Relaxed structures from a DFT study of N on O's site in amorphous In-Ga-Zn oxide (In:Ga:Zn = 3:1:1)

They can include metastable forms and reference structures, such as a clean host or a free molecule. Learned potentials proposed many of the starting structures, and made any amorphous part.

A periodic cell (Ga14In42NO97Zn14, charge -1), relaxed in HSE06:
168
Lattice="12.9138 0 0 0 12.9138 0 0 0 12.9138" pbc="T T T"
In 4.765 10.692 0.095
O 3.759 12.523 0.172
Ga 5.076 0.885 0.396
O 11.321 1.845 0.436
O 8.652 9.713 0.365
Ga 9.45 1.485 0.514
O 4.005 2.491 0.454
In 1.94 2.449 0.716
O 1.137 5.982 0.655
O 11.687 8.33 0.694
O 11.451 4.877 0.927
O 8.445 6.138 0.991
Zn 2.351 9.056 0.972
In 0.002 12.726 0.999
O 6.462 11.765 1.12
O 5.997 5.086 1.212
Ga 2.813 5.869 1.34
O 1.074 10.831 1.257
O 6.19 8.401 1.496
O 11.311 11.198 1.624
O 3.659 7.422 1.693
Ga 12.539 9.664 1.738
O 6.071 1.523 1.754
Ga 11.768 3.201 1.784
In 12.372 6.589 1.797
O 3.814 10.184 1.947
O 1.817 0.629 1.999
In 5.147 3.457 2.143
In 7.486 10.035 2.102
O 8.923 1.133 2.229
O 0.691 3.161 2.157
O 1.046 8.315 2.171
O 3.187 4.397 2.32
Ga 7.298 0.19 2.396
In 7.091 6.6 2.519
In 2.732 11.795 2.512
O 12.098 0.523 2.811
O 8.398 11.619 3.023
In 4.67 8.637 3.118
In 10.301 12.471 3.219
O 8.354 8.457 3.299
N 10.889 3.246 3.402
O 12.03 9.302 3.482
O 11.02 6.639 3.643
In 9.745 4.877 3.701
O 7.787 5.114 3.746
O 0.806 6.063 3.674
In 0.865 0.867 3.899
In 1.886 4.133 3.942
Ga 1.432 7.833 3.904
O 6.036 10.051 3.978
O 5.299 3.255 4.12
O 5.851 7.19 4.096
O 6.733 0.585 4.2
In 10.225 8.632 4.185
O 1.244 11.574 4.189
O 3.904 12.47 4.246
O 3.183 7.922 4.408
O 2.433 2.118 4.528
Zn 4.433 1.594 4.641
Zn 8.267 1.556 4.841
O 10.756 10.933 4.787
Ga 12.671 10.435 4.9
O 9.964 0.723 5.017
Zn 6.702 4.245 5.067
In 5.935 11.826 5.066
In 12.239 5.697 5.249
In 7.26 8.816 5.234
In 11.333 2.491 5.31
O 0.672 8.715 5.331
O 0.313 3.832 5.413
In 4.363 6.641 5.59
O 3.015 4.862 5.675
O 0.028 1.159 5.84
O 10.405 4.781 5.763
In 2.606 11.563 5.843
O 8.059 3.098 6.005
O 9.159 8.345 5.958
O 7.623 11.039 6.207
Zn 1.46 2.438 6.288
In 9.697 11.848 6.322
O 5.713 5.264 6.431
O 5.088 1.862 6.516
O 5.8 8.131 6.597
O 0.086 11.028 6.612
O 2.816 9.745 6.705
O 0.36 6.527 6.823
O 4.705 11.737 6.783
Ga 1.595 8.336 6.927
In 4.358 3.837 7.167
Zn 1.865 5.299 7.269
O 3.044 7.124 7.288
O 8.399 0.482 7.442
Ga 9.519 4.272 7.36
O 2.146 12.807 7.406
O 10.936 2.772 7.473
In 7.023 2.119 7.562
Zn 6.769 6.668 7.622
In 4.64 9.64 7.557
O 10.93 0.009 7.697
O 2.726 2.516 7.661
In 0.082 12.89 7.717
In 3.972 0.667 7.937
O 8.256 5.486 7.919
Zn 9.391 8.729 7.898
O 10.245 10.426 7.889
Zn 12.228 9.932 8.079
In 7.171 11.839 8.252
Ga 9.893 1.391 8.363
O 0.682 8.613 8.515
O 10.821 5.107 8.642
O 5.81 3.344 8.747
O 3.297 4.849 8.748
O 6.209 10.166 8.696
O 5.925 0.568 8.801
O 8.726 2.826 8.784
O 0.602 4.565 8.813
In 12.514 6.611 8.789
Ga 11.943 3.566 8.981
Ga 3.733 6.709 9.04
O 8.004 7.967 9.031
O 10.891 7.872 9.101
O 0.157 1.914 9.342
O 5.577 6.526 9.268
O 4.117 8.71 9.396
O 12.514 11.511 9.353
In 2.036 3.055 9.559
In 9.302 6.385 9.585
In 10.368 11.679 9.643
Zn 6.487 4.88 9.789
O 8.322 11.745 9.972
O 10.363 0.905 10.144
O 3.476 1.412 10.1
In 6.281 8.66 10.084
O 2.327 7.038 10.213
In 5.528 1.968 10.35
In 2.392 9.145 10.485
Zn 9.239 3.164 10.653
O 11.265 3.489 10.802
O 8.213 4.943 10.766
O 2.143 11.316 10.752
O 12.54 6.324 10.962
Ga 0.32 11.121 11
O 10.605 10.087 11.063
In 12.069 1.471 11.259
In 11.606 8.261 11.346
Zn 2.66 0.132 11.419
O 5.841 3.762 11.435
O 0.496 9.326 11.405
In 1.542 5.755 11.549
O 2.121 3.737 11.574
O 10.005 6.881 11.585
O 6.132 10.299 11.569
O 6.652 7.404 11.748
O 6.105 0.672 11.808
In 7.389 11.926 11.806
Zn 11.21 5.154 11.948
Zn 4.08 4.032 12.04
O 12.122 12.224 12.015
O 1.07 1.119 12.282
O 3.563 9.02 12.339
O 8.66 2.855 12.515
O 3.633 5.822 12.523
In 7.499 4.59 12.727
In 8.506 7.778 12.689
O 9.106 12.709 12.689
In 10.261 10.996 12.831
In 4.958 7.414 12.905
